Relaxed point defects in SbAl4Ga3As6 (R3)

Each is one defect in a periodic cell, named by the atoms that it adds and removes. Nearby atoms may have rearranged, and its site needn't be the most stable one. Unless it was free, the lattice is the bulk crystal's, which may come from another functional.

One interstitial H atom (Al16As24Ga12HSb4, charge +1), loosely relaxed in r2SCAN:
57
Lattice="-5.3678 9.2974 0 5.3678 9.2974 0 0 6.1983 -13.264" pbc="T T T"
As 0.781 10.179 -13.231
As -2.298 12.804 -13.241
As 1.535 14.153 -13.236
H -1.519 16.562 -12.169
Ga 2.448 18.072 -10.879
Ga -0.811 20.927 -10.863
Al 0.792 10.181 -10.77
Al -2.342 12.788 -10.779
Al 1.562 14.179 -10.776
Al 0.012 6.157 -10.646
Ga -1.61 16.726 -10.3
As -1.527 10.59 -10.003
As 2.289 11.968 -9.99
As -0.77 14.512 -9.953
As 1.451 7.983 -9.864
As -4.592 13.266 -9.91
As 3.075 15.906 -9.919
Sb 0.056 18.646 -9.943
Ga -1.607 10.522 -7.535
Ga 2.426 11.904 -7.529
Ga -0.783 14.676 -7.481
Al 3.058 15.893 -7.451
Al 1.513 7.977 -7.395
Al -4.577 13.253 -7.442
Al 0.03 18.593 -7.298
As -0.807 8.382 -6.674
As 3.852 13.694 -6.676
As -3.077 15.06 -6.679
As 3.077 9.712 -6.618
As -3.829 11.076 -6.593
Sb 0.009 12.362 -6.637
As 0.78 16.367 -6.623
Ga -0.79 8.499 -4.224
Al 3.085 9.702 -4.16
Ga 3.768 13.622 -4.216
Ga -2.95 15.009 -4.224
Al 0.783 16.324 -4.165
Al -3.826 11.073 -4.136
Al 0.018 12.376 -4.006
As -3.092 8.838 -3.427
As 4.59 11.484 -3.369
As -1.511 16.794 -3.369
Sb 0.001 6.19 -3.338
As 0.806 10.164 -3.344
As -2.297 12.817 -3.3
As 1.531 14.154 -3.293
Ga -3.008 8.721 -0.997
Ga -0.776 2.313 -0.916
Ga 3.778 7.432 -0.909
Al 0.899 10.123 -0.904
Al -2.331 12.877 -0.85
Al 1.547 14.165 -0.835
Al 0.013 6.184 -0.704
As -1.492 10.567 -0.395
As 2.307 11.958 -0.065
Sb -5.36 9.3 -0.018
As -0.771 14.59 -0.05

One interstitial H atom (Al16As24Ga12HSb4, charge -1), loosely relaxed in r2SCAN:
57
Lattice="-5.3678 9.2974 0 5.3678 9.2974 0 0 6.1983 -13.264" pbc="T T T"
As 0.772 10.193 -13.223
As -2.299 12.827 -13.245
As 1.522 14.168 -13.219
Sb -0.003 6.211 -13.017
Ga -0.809 20.855 -10.867
Al 0.807 10.166 -10.756
Al -2.288 12.772 -10.784
Al 1.514 14.171 -10.754
Ga -1.587 16.721 -10.83
Ga 2.412 18.113 -10.845
Al 0.023 6.143 -10.116
As -1.501 10.585 -9.978
As 2.296 11.972 -9.979
As -4.554 13.145 -9.988
As -0.804 14.57 -9.974
As 1.58 8.018 -9.887
As 2.992 15.924 -9.9
Sb 0.006 18.58 -9.934
H 0.086 5.957 -8.383
Al -4.671 13.533 -7.564
Ga -1.676 10.577 -7.503
Ga 2.4 11.905 -7.509
Ga -0.762 14.758 -7.501
Al 1.535 8.001 -7.427
Al 3.085 15.926 -7.439
Al 0.025 18.658 -7.286
As -0.8 8.444 -6.655
As 3.068 9.74 -6.569
As -3.905 11.228 -6.623
Sb -0.019 12.413 -6.635
As 3.783 13.705 -6.623
As -3.024 15.128 -6.627
As 0.798 16.438 -6.578
Ga -0.806 8.532 -4.194
Al -3.844 11.097 -4.163
Ga 3.754 13.615 -4.173
Ga -2.924 15.032 -4.178
Al 3.062 9.727 -4.108
Al 0.792 16.381 -4.118
Al 0.005 12.397 -3.993
Sb -0.002 6.205 -3.332
As -3.093 8.896 -3.333
As 0.779 10.193 -3.262
As 4.587 11.484 -3.309
As -2.31 12.819 -3.273
As 1.516 14.182 -3.261
As -1.504 16.832 -3.299
Ga -3.028 8.839 -0.852
Ga -0.763 2.253 -0.837
Ga 3.813 7.498 -0.827
Al 0.784 10.162 -0.795
Al -2.322 12.814 -0.811
Al 1.537 14.175 -0.797
Al 0.01 6.196 -0.7
As -0.796 14.588 -0.053
As -1.527 10.608 -0.029
As 2.295 11.966 -0.037

One interstitial H atom (Al16As24Ga12HSb4, atomic moments summing to 0.5 μB), loosely relaxed in r2SCAN:
57
Lattice="-5.3678 9.2974 0 5.3678 9.2974 0 0 6.1983 -13.264" pbc="T T T"
As 0.802 10.177 -13.222
As -2.296 12.813 -13.235
As 1.536 14.158 -13.229
H -1.67 16.724 -12.133
Ga 2.424 18.073 -10.852
Al 0.794 10.157 -10.753
Al -2.32 12.793 -10.765
Al 1.54 14.163 -10.761
Ga -0.792 20.891 -10.843
Al 0.013 6.17 -10.62
Ga -1.651 16.695 -10.485
As -1.527 10.585 -9.998
As 2.296 11.956 -9.99
As -4.587 13.262 -9.914
As -0.769 14.507 -9.93
As 3.065 15.892 -9.916
Sb 0.025 18.594 -9.927
As 1.442 7.983 -9.819
Ga -1.602 10.519 -7.527
Ga 2.425 11.901 -7.53
Ga -0.781 14.662 -7.495
Al 1.509 7.986 -7.392
Al -4.573 13.25 -7.446
Al 3.056 15.894 -7.448
Al 0.04 18.591 -7.307
As -0.809 8.378 -6.652
As 3.854 13.694 -6.673
As -3.076 15.066 -6.7
As 3.09 9.712 -6.619
As -3.825 11.076 -6.58
Sb 0.013 12.359 -6.615
As 0.774 16.357 -6.624
Ga -2.951 15.022 -4.256
Ga -0.795 8.502 -4.204
Al 3.11 9.702 -4.167
Ga 3.775 13.62 -4.21
Al 0.781 16.31 -4.172
Al -3.808 11.074 -4.124
Al 0.025 12.355 -3.986
As -3.103 8.822 -3.427
As 4.606 11.485 -3.357
As -1.505 16.791 -3.365
Sb 0.007 6.19 -3.327
As 0.84 10.146 -3.344
As -2.296 12.853 -3.336
As 1.536 14.145 -3.282
Ga -2.982 8.748 -0.994
Ga -0.768 2.314 -0.897
Ga 3.784 7.432 -0.893
Al 0.877 10.13 -0.902
Al -2.32 12.878 -0.901
Al 1.554 14.161 -0.819
Al 0.018 6.182 -0.689
As -1.488 10.612 -0.575
As 2.31 11.952 -0.051
Sb -5.341 9.299 0.001
As -0.769 14.582 -0.041
